Relaxed structures: AlAs0.25Sb0.75/GaSb on AlAs0.25Sb0.75(110)

Each layer is strained to the substrate's lattice, and an alloy is one quasirandom cell.

A superlattice of the two layers (Al32As8Ga32Sb56), relaxed in r2SCAN:
128
Lattice="8.5419 0 0 0 12.08 0 0 0 34.4721" pbc="T T T"
Al 0.116 5.939 1.048
Sb 6.425 10.601 1.041
Al 4.153 11.981 1.03
As 2.111 4.466 1.069
Sb 6.422 4.48 1.092
Al 4.147 5.903 1.086
As 2.109 10.589 1.119
Al 0.11 12.078 1.156
Al 2.043 2.983 3.079
Sb 0.06 7.567 3.148
Al 6.404 9.021 3.148
As 0.069 1.452 3.18
Sb 4.232 1.463 3.158
Al 6.528 2.841 3.18
Sb 4.206 7.567 3.156
Al 2.132 9.225 3.213
Al 0.122 0.003 5.223
Sb 2.121 4.477 5.288
Sb 6.424 4.48 5.286
Al 4.253 6.028 5.297
Al 0.019 6.052 5.308
As 2.112 10.583 5.319
Sb 6.423 10.585 5.291
Al 4.144 12 5.308
Sb 0.052 1.463 7.461
Sb 4.217 1.465 7.466
Al 6.409 2.953 7.452
Al 2.129 3.087 7.548
Sb 0.056 7.56 7.473
Sb 4.214 7.559 7.472
Al 6.419 9.042 7.462
Al 2.118 9.23 7.45
As 2.117 4.484 9.595
Sb 6.42 4.49 9.605
Al 4.148 5.936 9.601
Al 0.119 5.957 9.59
As 2.111 10.582 9.582
Sb 6.424 10.588 9.601
Al 4.158 11.978 9.594
Al 0.108 12.064 9.671
Al 2.043 2.997 11.6
As 0.071 1.464 11.678
Sb 4.229 1.477 11.709
Al 6.528 2.85 11.698
Sb 0.064 7.556 11.709
Sb 4.204 7.557 11.7
Al 6.405 9.005 11.701
Al 2.132 9.219 11.682
Al 0.113 0.016 13.724
Sb 2.115 4.469 13.819
Sb 6.429 4.471 13.813
Al 4.262 6.001 13.835
As 2.109 10.597 13.77
Sb 6.427 10.599 13.818
Al 0.01 6.044 13.877
Al 4.154 12 13.853
Al 2.127 9.175 15.841
Sb 0.014 1.456 15.976
Sb 4.257 1.456 16.025
Al 2.134 3.013 16.033
Al 6.409 2.994 16.007
Sb 0.02 7.58 16.024
Sb 4.251 7.577 15.973
Al 6.412 9.098 16.007
Sb 2.14 10.564 18.139
Ga 0.005 0.005 18.185
Ga 4.267 0.014 18.225
Sb 2.139 4.549 18.2
Sb 6.403 4.551 18.166
Ga 0.008 6.08 18.202
Ga 4.263 6.094 18.172
Sb 6.402 10.572 18.214
Sb 8.54 1.529 20.344
Ga 2.135 9.081 20.334
Sb 4.273 1.532 20.372
Ga 2.136 3.053 20.374
Ga 6.407 3.066 20.353
Sb 4.274 7.56 20.363
Sb 8.539 7.561 20.376
Ga 6.407 9.088 20.386
Ga 0.002 0.037 22.526
Ga 4.269 0.032 22.538
Sb 6.407 4.541 22.539
Ga 0.002 6.066 22.545
Ga 4.269 6.066 22.537
Sb 2.135 10.583 22.517
Sb 6.407 10.589 22.549
Sb 2.135 4.54 22.551
Sb 0.003 1.52 24.714
Sb 4.268 1.52 24.714
Ga 2.135 3.049 24.726
Ga 6.406 3.044 24.712
Sb 0.002 7.563 24.713
Sb 4.269 7.563 24.712
Ga 2.135 9.095 24.709
Ga 6.407 9.088 24.717
Ga 0.001 0.031 26.895
Ga 4.27 0.026 26.884
Sb 2.135 4.535 26.907
Sb 6.407 4.539 26.887
Ga 0.001 6.065 26.883
Ga 4.269 6.064 26.888
Sb 2.134 10.579 26.903
Sb 6.407 10.585 26.888
Sb 8.536 7.565 29.049
Sb 4.276 1.518 29.055
Sb 8.536 1.515 29.082
Ga 2.135 3.038 29.085
Ga 6.406 3.057 29.072
Sb 4.276 7.564 29.059
Ga 2.135 9.082 29.09
Ga 6.406 9.099 29.063
Ga 4.264 0.028 31.224
Sb 2.139 4.553 31.248
Ga 0.007 6.075 31.215
Ga 4.263 6.093 31.241
Ga 0.006 0.014 31.259
Sb 6.401 4.546 31.253
Sb 2.14 10.57 31.283
Sb 6.401 10.564 31.255
Sb 0.035 1.514 33.436
Sb 4.232 1.515 33.394
Ga 6.407 2.997 33.396
Sb 0.036 7.539 33.404
Sb 4.232 7.54 33.45
Ga 6.413 9.029 33.412
Ga 2.13 3.106 33.457
Ga 2.124 9.147 33.529
